Relaxed structures from a DFT study of Ti on Mo's site at the stacking fault on (110) in MoSi2 (I4/mmm)

They can include metastable forms and reference structures, such as a clean host or a free molecule. Learned potentials proposed many of the starting structures, and made any amorphous part.

A guest at one site (Mo43Si88Ti), relaxed in r2SCAN:
132
Lattice="9.035 0 0 4.4965 7.8366 0 -2.2587 0 24.8242" pbc="T T T"
Si 1.115 0.646 1.179
Si 5.632 0.646 1.178
Mo 3.383 1.959 1.175
Mo 7.9 1.959 1.175
Si 5.651 3.272 1.179
Si 10.168 3.272 1.178
Si 3.363 4.564 1.178
Si 7.88 4.563 1.179
Mo 5.631 5.877 1.175
Mo 10.149 5.877 1.175
Si 7.899 7.191 1.178
Si 12.417 7.191 1.178
Mo 0 0 3.439
Si 2.269 1.314 3.445
Si 6.786 1.314 3.444
Si 4.498 2.604 3.446
Si 9.015 2.604 3.444
Mo 2.248 3.919 3.44
Mo 6.766 3.918 3.439
Si 4.518 5.232 3.443
Si 9.034 5.231 3.442
Si 6.745 6.523 3.443
Si 11.264 6.523 3.443
Mo 9.015 7.835 3.44
Si 1.116 0.646 5.715
Si 5.63 0.645 5.71
Mo 3.383 1.959 5.704
Mo 7.9 1.959 5.704
Si 5.65 3.272 5.715
Si 10.172 3.272 5.71
Si 3.364 4.562 5.704
Si 7.88 4.563 5.709
Mo 5.631 5.877 5.704
Mo 10.149 5.877 5.708
Si 7.899 7.192 5.704
Si 12.418 7.191 5.709
Mo 4.522 0.005 7.975
Si 2.269 1.312 7.995
Si 6.793 1.312 7.968
Si 4.498 2.605 7.995
Si 9.008 2.605 7.968
Mo 2.244 3.912 7.975
Mo 6.773 3.926 7.964
Si 4.518 5.228 7.968
Si 9.035 5.228 7.97
Si 6.744 6.526 7.968
Si 11.263 6.526 7.97
Mo 4.489 7.828 7.964
Si 1.17 0.644 10.212
Si 5.674 0.633 10.215
Ti 3.383 1.959 10.241
Mo 7.901 1.959 10.225
Si 1.092 3.286 10.214
Si 5.596 3.274 10.212
Si 3.4 4.537 10.222
Si 7.903 4.572 10.214
Mo 5.631 5.877 10.218
Mo 10.149 5.877 10.213
Si 3.36 7.183 10.214
Si 7.863 7.217 10.222
Si 3.407 0.625 12.409
Si 7.925 0.639 12.424
Mo 1.124 1.961 12.423
Mo 5.642 1.958 12.423
Si 3.358 3.294 12.408
Si 7.875 3.28 12.423
Si 5.654 4.562 12.427
Si 10.164 4.571 12.431
Mo 3.37 5.892 12.444
Mo 7.892 5.863 12.444
Si 5.608 7.194 12.427
Si 10.134 7.184 12.431
Mo 2.258 0.005 14.665
Mo 6.778 0.002 14.678
Si 0.008 1.316 14.676
Si 4.532 1.31 14.668
Si 2.233 2.61 14.668
Si 6.757 2.604 14.676
Mo 4.507 3.915 14.665
Mo 9.023 3.917 14.678
Si 2.26 5.23 14.679
Si 6.777 5.229 14.678
Si 4.485 6.527 14.678
Si 9.002 6.526 14.679
Si -1.146 0.645 16.941
Si 3.371 0.646 16.937
Mo 1.125 1.958 16.939
Mo 5.64 1.961 16.939
Si 3.394 3.273 16.937
Si 7.911 3.274 16.94
Si 1.103 4.563 16.942
Si 5.619 4.563 16.941
Mo 3.373 5.876 16.94
Mo 7.888 5.879 16.94
Si 5.642 7.192 16.941
Si 10.159 7.193 16.941
Mo 2.259 0 19.205
Mo 6.776 0 19.205
Si 0.01 1.314 19.204
Si 4.527 1.314 19.205
Si 2.239 2.605 19.205
Si 6.755 2.604 19.204
Mo 4.506 3.918 19.206
Mo 9.024 3.919 19.205
Si 2.258 5.232 19.205
Si 6.775 5.232 19.206
Si 4.486 6.523 19.206
Si 9.004 6.523 19.206
Si -1.144 0.646 21.471
Si 3.373 0.646 21.471
Mo 1.124 1.959 21.47
Mo 5.642 1.959 21.47
Si 3.392 3.273 21.471
Si 7.91 3.273 21.471
Si 1.104 4.564 21.471
Si 5.621 4.564 21.471
Mo 3.372 5.878 21.47
Mo 7.89 5.877 21.47
Si 5.641 7.191 21.471
Si 10.158 7.191 21.471
Mo 2.259 0 23.735
Mo 6.776 0 23.735
Si 0.01 1.314 23.737
Si 4.527 1.314 23.736
Si 2.239 2.605 23.737
Si 6.756 2.605 23.736
Mo 4.507 3.918 23.735
Mo 9.024 3.918 23.734
Si 2.258 5.232 23.737
Si 6.775 5.232 23.737
Si 4.487 6.523 23.736
Si 9.004 6.523 23.737

A guest at one site (Mo43Si88Ti), relaxed in r2SCAN:
132
Lattice="9.035 0 0 4.4965 7.8366 0 -2.2587 0 24.8242" pbc="T T T"
Si 1.116 0.646 1.179
Si 5.632 0.645 1.179
Mo 3.383 1.959 1.172
Mo 7.9 1.96 1.173
Si 5.65 3.272 1.179
Si 10.169 3.272 1.179
Si 3.363 4.564 1.179
Si 7.881 4.564 1.179
Mo 5.631 5.877 1.173
Mo 10.148 5.877 1.172
Si 7.899 7.191 1.179
Si 12.416 7.19 1.179
Mo 0 0 3.433
Mo 4.518 0 3.435
Si 6.785 1.312 3.443
Si 4.497 2.604 3.446
Si 9.017 2.604 3.442
Mo 2.248 3.918 3.435
Mo 6.766 3.918 3.44
Si 4.515 5.232 3.442
Si 9.035 5.232 3.445
Si 6.747 6.524 3.443
Si 2.265 1.311 3.452
Si 11.266 6.525 3.452
Si 1.11 0.644 5.721
Si 5.628 0.647 5.708
Mo 3.387 1.963 5.699
Mo 7.896 1.964 5.698
Si 5.648 3.272 5.709
Si 10.168 3.274 5.707
Si 3.363 4.562 5.707
Si 7.883 4.564 5.709
Mo 5.636 5.872 5.698
Mo 10.145 5.874 5.699
Si 7.904 7.189 5.708
Si 12.422 7.192 5.721
Ti 0 0 7.994
Mo 4.517 0 7.978
Si 2.243 1.298 7.964
Si 6.79 1.302 7.968
Si 4.49 2.606 7.967
Si 9.021 2.59 7.966
Mo 2.248 3.918 7.977
Mo 6.766 3.918 7.982
Si 4.511 5.246 7.966
Si 9.042 5.23 7.967
Si 6.742 6.534 7.968
Si 11.289 6.538 7.964
Si 1.153 0.646 10.199
Si 5.658 0.65 10.216
Mo 3.39 1.961 10.232
Mo 7.898 1.968 10.232
Si 1.101 3.276 10.21
Si 5.615 3.272 10.211
Si 3.396 4.561 10.211
Si 7.917 4.564 10.211
Mo 5.633 5.869 10.232
Mo 10.142 5.876 10.232
Si 3.343 7.19 10.198
Si 7.873 7.186 10.215
Si 3.406 0.642 12.427
Si 7.918 0.643 12.421
Mo 1.122 1.959 12.427
Mo 5.641 1.959 12.441
Si 3.361 3.275 12.426
Si 7.875 3.279 12.427
Si 5.657 4.558 12.428
Si 10.17 4.561 12.427
Mo 3.375 5.878 12.428
Mo 7.89 5.878 12.441
Si 5.614 7.194 12.42
Si 10.125 7.195 12.427
Mo 2.258 0.001 14.673
Mo 6.777 0 14.673
Si 0.013 1.311 14.674
Si 4.529 1.311 14.679
Si 2.236 2.605 14.676
Si 6.754 2.607 14.679
Mo 4.506 3.92 14.671
Mo 9.026 3.917 14.671
Si 2.26 5.232 14.676
Si 6.778 5.23 14.679
Si 4.484 6.526 14.675
Si 9.002 6.526 14.679
Si -1.146 0.644 16.941
Si 3.371 0.644 16.941
Mo 1.124 1.96 16.939
Mo 5.641 1.96 16.939
Si 3.394 3.274 16.942
Si 7.912 3.274 16.941
Si 1.103 4.563 16.941
Si 5.619 4.563 16.942
Mo 3.373 5.877 16.939
Mo 7.89 5.877 16.939
Si 5.642 7.192 16.941
Si 10.16 7.192 16.941
Mo 2.259 0 19.205
Mo 6.776 0 19.204
Si 0.01 1.314 19.206
Si 4.527 1.314 19.207
Si 2.238 2.604 19.206
Si 6.756 2.604 19.207
Mo 4.507 3.918 19.204
Mo 9.024 3.919 19.205
Si 2.258 5.233 19.206
Si 6.776 5.232 19.206
Si 4.486 6.523 19.207
Si 9.004 6.523 19.207
Si -1.144 0.646 21.472
Si 3.373 0.646 21.472
Mo 1.124 1.959 21.469
Mo 5.642 1.959 21.468
Si 3.392 3.273 21.472
Si 7.91 3.273 21.472
Si 1.104 4.564 21.472
Si 5.622 4.564 21.472
Mo 3.372 5.878 21.468
Mo 7.89 5.878 21.469
Si 5.64 7.191 21.472
Si 10.158 7.191 21.472
Mo 2.259 0 23.733
Mo 6.776 0 23.733
Si 0.009 1.314 23.738
Si 4.527 1.314 23.737
Si 2.238 2.605 23.738
Si 6.756 2.605 23.737
Mo 4.507 3.918 23.733
Mo 9.024 3.918 23.733
Si 2.258 5.232 23.737
Si 6.775 5.232 23.738
Si 4.487 6.523 23.737
Si 9.004 6.523 23.738

A guest at one site (Mo43Si88Ti), relaxed in r2SCAN:
132
Lattice="9.035 0 0 4.4965 7.8366 0 -2.2587 0 24.8242" pbc="T T T"
Si 1.119 0.648 1.188
Si 5.632 0.647 1.178
Mo 3.383 1.959 1.166
Mo 7.9 1.959 1.168
Si 5.647 3.27 1.187
Si 10.168 3.271 1.178
Si 3.364 4.564 1.178
Si 7.88 4.564 1.18
Mo 5.631 5.878 1.168
Mo 10.148 5.877 1.171
Si 7.898 7.191 1.178
Si 12.417 7.191 1.18
Si 6.787 1.311 3.443
Si 9.014 2.607 3.443
Mo 2.243 3.927 3.429
Mo 6.77 3.921 3.431
Si 4.516 5.234 3.443
Si 9.031 5.23 3.445
Si 6.747 6.521 3.443
Si 11.266 6.525 3.445
Mo 4.493 7.834 3.431
Mo 9.019 7.828 3.429
Si 2.272 1.315 3.459
Si 4.494 2.603 3.459
Si 1.143 0.663 5.703
Si 5.624 0.654 5.703
Ti 3.383 1.959 5.71
Mo 7.9 1.959 5.71
Si 5.623 3.255 5.703
Si 10.177 3.264 5.703
Si 3.367 4.552 5.703
Si 7.875 4.561 5.704
Mo 5.631 5.877 5.711
Mo 10.149 5.877 5.712
Si 7.896 7.203 5.704
Si 12.423 7.194 5.704
Si 2.276 1.312 7.947
Si 4.491 2.605 7.947
Si 6.791 1.309 7.964
Si 9.01 2.609 7.964
Mo 2.244 3.925 7.997
Mo 6.77 3.921 7.991
Si 4.518 5.232 7.964
Si 9.032 5.229 7.962
Si 6.744 6.522 7.964
Si 11.265 6.525 7.962
Mo 4.492 7.833 7.991
Mo 9.019 7.829 7.998
Si 1.152 0.649 10.204
Si 5.668 0.647 10.213
Mo 3.383 1.959 10.232
Mo 7.901 1.959 10.228
Si 1.098 3.271 10.213
Si 5.615 3.269 10.203
Si 3.4 4.563 10.213
Si 7.911 4.565 10.212
Mo 5.632 5.877 10.23
Mo 10.149 5.877 10.225
Si 3.351 7.19 10.212
Si 7.863 7.191 10.213
Si 3.405 0.645 12.428
Si 7.922 0.644 12.428
Mo 1.124 1.959 12.433
Mo 5.642 1.959 12.433
Si 3.361 3.273 12.427
Si 7.878 3.274 12.428
Si 5.653 4.561 12.427
Si 10.17 4.563 12.428
Mo 3.372 5.877 12.432
Mo 7.891 5.877 12.433
Si 5.609 7.194 12.427
Si 10.127 7.192 12.427
Mo 2.259 0 14.671
Mo 6.777 0 14.672
Si 0.012 1.312 14.679
Si 4.53 1.312 14.678
Si 2.236 2.607 14.679
Si 6.753 2.607 14.679
Mo 4.507 3.919 14.671
Mo 9.024 3.919 14.671
Si 2.261 5.23 14.679
Si 6.777 5.23 14.679
Si 4.484 6.525 14.678
Si 9.002 6.525 14.679
Si -1.146 0.644 16.943
Si 3.371 0.644 16.943
Mo 1.124 1.959 16.938
Mo 5.641 1.959 16.938
Si 3.394 3.274 16.943
Si 7.912 3.274 16.943
Si 1.102 4.563 16.943
Si 5.619 4.563 16.943
Mo 3.372 5.877 16.938
Mo 7.89 5.878 16.938
Si 5.642 7.192 16.943
Si 10.16 7.192 16.943
Mo 2.259 0 19.202
Mo 6.776 0 19.203
Si 0.01 1.314 19.208
Si 4.527 1.314 19.208
Si 2.238 2.604 19.208
Si 6.755 2.604 19.208
Mo 4.507 3.918 19.203
Mo 9.024 3.918 19.202
Si 2.258 5.232 19.208
Si 6.776 5.233 19.208
Si 4.486 6.523 19.208
Si 9.004 6.523 19.208
Si -1.144 0.646 21.473
Si 3.373 0.646 21.473
Mo 1.124 1.959 21.466
Mo 5.641 1.959 21.467
Si 3.392 3.273 21.473
Si 7.91 3.273 21.473
Si 1.104 4.564 21.473
Si 5.621 4.564 21.474
Mo 3.372 5.878 21.467
Mo 7.89 5.878 21.466
Si 5.64 7.191 21.473
Si 10.158 7.191 21.474
Mo 2.259 0 23.73
Mo 6.776 0 23.731
Si 0.009 1.313 23.74
Si 4.527 1.314 23.739
Si 2.239 2.605 23.74
Si 6.756 2.604 23.739
Mo 4.507 3.919 23.731
Mo 9.024 3.919 23.73
Si 2.258 5.232 23.739
Si 6.775 5.232 23.738
Si 4.487 6.524 23.739
Si 9.005 6.523 23.738

A guest at one site (Mo43Si88Ti), relaxed in r2SCAN:
132
Lattice="9.035 0 0 4.4965 7.8366 0 -2.2587 0 24.8242" pbc="T T T"
Si 1.144 0.663 1.176
Si 5.624 0.655 1.176
Ti 3.383 1.959 1.177
Mo 7.9 1.959 1.177
Si 5.621 3.255 1.176
Si 10.177 3.263 1.176
Si 3.367 4.553 1.176
Si 7.877 4.562 1.176
Mo 5.631 5.878 1.177
Mo 10.149 5.878 1.177
Si 7.895 7.202 1.176
Si 12.42 7.193 1.176
Si 2.273 1.316 3.423
Si 6.788 1.311 3.437
Si 4.493 2.602 3.424
Si 9.013 2.607 3.438
Si 4.516 5.234 3.438
Si 9.032 5.23 3.434
Si 6.747 6.52 3.438
Si 11.266 6.524 3.434
Mo 2.243 3.927 3.459
Mo 6.769 3.92 3.454
Mo 4.493 7.835 3.454
Mo 9.019 7.828 3.459
Si 1.117 0.647 5.692
Si 5.631 0.646 5.702
Mo 3.383 1.959 5.722
Mo 7.9 1.959 5.718
Si 5.65 3.272 5.692
Si 10.17 3.272 5.702
Si 3.363 4.562 5.702
Si 7.878 4.563 5.7
Mo 5.631 5.877 5.719
Mo 10.149 5.877 5.716
Si 7.9 7.193 5.702
Si 12.419 7.192 5.7
Mo -0.001 0 7.984
Si 2.27 1.311 7.964
Si 6.788 1.312 7.964
Si 4.496 2.607 7.964
Si 9.013 2.606 7.964
Mo 2.248 3.919 7.984
Mo 6.766 3.918 7.984
Si 4.519 5.229 7.964
Si 9.036 5.23 7.964
Si 6.743 6.525 7.964
Si 11.261 6.525 7.964
Mo 9.014 7.836 7.984
Si 1.146 0.646 10.215
Si 5.663 0.646 10.215
Mo 3.383 1.959 10.222
Mo 7.9 1.959 10.222
Si 1.102 3.272 10.215
Si 5.619 3.272 10.214
Si 3.394 4.564 10.215
Si 7.912 4.564 10.214
Mo 5.631 5.877 10.222
Mo 10.149 5.877 10.223
Si 3.35 7.19 10.214
Si 7.868 7.19 10.215
Si 3.404 0.646 12.431
Si 7.922 0.646 12.431
Mo 1.124 1.959 12.429
Mo 5.642 1.959 12.43
Si 3.361 3.273 12.43
Si 7.879 3.273 12.43
Si 5.653 4.564 12.431
Si 10.17 4.564 12.431
Mo 3.372 5.877 12.429
Mo 7.89 5.878 12.429
Si 5.61 7.191 12.43
Si 10.127 7.191 12.43
Mo 2.259 0 14.668
Mo 6.776 0 14.668
Si 0.012 1.312 14.681
Si 4.53 1.312 14.681
Si 2.236 2.607 14.681
Si 6.753 2.607 14.681
Mo 4.507 3.919 14.668
Mo 9.025 3.919 14.667
Si 2.26 5.23 14.681
Si 6.778 5.23 14.681
Si 4.484 6.525 14.681
Si 9.001 6.525 14.681
Si -1.146 0.645 16.945
Si 3.371 0.644 16.945
Mo 1.124 1.959 16.934
Mo 5.642 1.959 16.934
Si 3.394 3.274 16.945
Si 7.912 3.274 16.945
Si 1.102 4.563 16.945
Si 5.619 4.563 16.946
Mo 3.372 5.878 16.934
Mo 7.89 5.877 16.934
Si 5.642 7.192 16.945
Si 10.16 7.192 16.946
Mo 2.259 -0.001 19.199
Mo 6.776 0 19.199
Si 0.01 1.314 19.21
Si 4.527 1.314 19.209
Si 2.238 2.605 19.211
Si 6.756 2.604 19.21
Mo 4.507 3.918 19.199
Mo 9.024 3.919 19.199
Si 2.259 5.232 19.209
Si 6.776 5.232 19.209
Si 4.486 6.523 19.21
Si 9.004 6.523 19.209
Si -1.14 0.648 21.482
Si 3.374 0.647 21.473
Mo 1.124 1.959 21.458
Mo 5.642 1.959 21.461
Si 3.389 3.271 21.482
Si 7.91 3.271 21.473
Si 1.106 4.563 21.473
Si 5.622 4.564 21.475
Mo 3.372 5.877 21.461
Mo 7.89 5.877 21.463
Si 5.639 7.192 21.473
Si 10.158 7.191 21.475
Si 4.528 1.311 23.738
Si 6.755 2.607 23.738
Mo 4.51 3.92 23.724
Mo 9.02 3.927 23.72
Si 2.256 5.234 23.738
Si 6.772 5.23 23.741
Si 4.489 6.521 23.738
Si 9.008 6.525 23.741
Mo 6.76 7.828 23.72
Mo 11.269 7.835 23.724
Si 0.013 1.316 23.752
Si 2.235 2.602 23.752

A guest at one site (Mo43Si88Ti), relaxed in r2SCAN:
132
Lattice="9.035 0 0 4.4965 7.8366 0 -2.2587 0 24.8242" pbc="T T T"
Si 1.114 0.648 1.174
Si 5.628 0.643 1.16
Mo 3.378 1.968 1.193
Mo 7.904 1.961 1.189
Si 5.649 3.275 1.174
Si 10.166 3.271 1.17
Si 3.366 4.566 1.17
Si 7.882 4.562 1.174
Mo 5.628 5.876 1.189
Mo 10.154 5.869 1.193
Si 7.903 7.193 1.16
Si 12.418 7.188 1.174
Si 2.269 1.312 3.438
Si 6.783 1.312 3.429
Si 4.498 2.604 3.438
Si 9.014 2.604 3.436
Mo 2.248 3.918 3.449
Si 4.517 5.232 3.436
Si 9.033 5.233 3.438
Si 6.749 6.525 3.429
Si 11.263 6.524 3.438
Mo 0 0 3.452
Mo 4.518 0 3.455
Mo 6.766 3.918 3.452
Si 1.113 0.644 5.701
Si 5.631 0.645 5.7
Mo 3.383 1.96 5.715
Mo 7.901 1.959 5.715
Si 5.653 3.273 5.701
Si 10.17 3.274 5.701
Si 3.361 4.563 5.701
Si 7.878 4.563 5.701
Mo 5.631 5.877 5.715
Mo 10.149 5.877 5.715
Si 7.901 7.192 5.7
Si 12.419 7.192 5.701
Mo 0 0 7.982
Mo 4.517 0 7.981
Si 2.271 1.311 7.965
Si 6.788 1.311 7.965
Si 4.495 2.606 7.965
Si 9.012 2.606 7.965
Mo 2.248 3.918 7.982
Mo 6.766 3.918 7.982
Si 4.519 5.23 7.965
Si 9.037 5.23 7.965
Si 6.743 6.525 7.965
Si 11.26 6.525 7.965
Si 1.146 0.646 10.216
Si 5.663 0.646 10.216
Mo 3.383 1.959 10.22
Mo 7.9 1.959 10.22
Si 1.102 3.272 10.215
Si 5.62 3.272 10.216
Si 3.394 4.564 10.216
Si 7.912 4.564 10.216
Mo 5.631 5.877 10.22
Mo 10.149 5.877 10.22
Si 3.35 7.19 10.216
Si 7.868 7.191 10.215
Si 3.404 0.646 12.432
Si 7.922 0.646 12.432
Mo 1.124 1.959 12.427
Mo 5.642 1.959 12.428
Si 3.361 3.272 12.431
Si 7.879 3.272 12.431
Si 5.653 4.565 12.432
Si 10.17 4.564 12.432
Mo 3.372 5.878 12.428
Mo 7.89 5.878 12.427
Si 5.61 7.191 12.431
Si 10.127 7.191 12.431
Mo 2.259 0 14.666
Mo 6.776 0 14.665
Si 0.012 1.312 14.682
Si 4.529 1.312 14.682
Si 2.236 2.607 14.682
Si 6.753 2.607 14.683
Mo 4.507 3.919 14.665
Mo 9.025 3.919 14.665
Si 2.261 5.23 14.682
Si 6.778 5.23 14.682
Si 4.484 6.525 14.682
Si 9.002 6.525 14.682
Si -1.146 0.644 16.946
Si 3.372 0.645 16.947
Mo 1.124 1.96 16.932
Mo 5.642 1.959 16.932
Si 3.394 3.273 16.946
Si 7.911 3.274 16.946
Si 1.102 4.563 16.946
Si 5.619 4.563 16.946
Mo 3.372 5.877 16.932
Mo 7.89 5.877 16.932
Si 5.642 7.192 16.947
Si 10.159 7.193 16.946
Mo 2.259 0 19.192
Mo 6.776 0 19.196
Si 0.01 1.313 19.209
Si 4.524 1.312 19.218
Si 2.239 2.604 19.209
Si 6.755 2.604 19.211
Mo 4.507 3.918 19.196
Mo 9.024 3.918 19.198
Si 2.258 5.232 19.211
Si 6.774 5.233 19.209
Si 4.49 6.525 19.218
Si 9.004 6.524 19.209
Si -1.145 0.648 21.473
Si 3.369 0.643 21.487
Mo 1.119 1.968 21.454
Mo 5.645 1.961 21.458
Si 3.391 3.275 21.473
Si 7.907 3.271 21.477
Si 1.107 4.566 21.477
Si 5.623 4.562 21.473
Mo 3.369 5.876 21.458
Mo 7.895 5.869 21.454
Si 5.645 7.193 21.487
Si 10.159 7.189 21.473
Ti 2.259 0 23.736
Mo 6.776 0 23.736
Si 0.018 1.304 23.736
Si 4.497 1.296 23.736
Si 2.243 2.593 23.736
Si 6.753 2.603 23.736
Mo 4.507 3.918 23.736
Mo 9.024 3.918 23.736
Si 2.261 5.234 23.736
Si 6.771 5.243 23.736
Si 4.517 6.54 23.736
Si 8.996 6.532 23.736
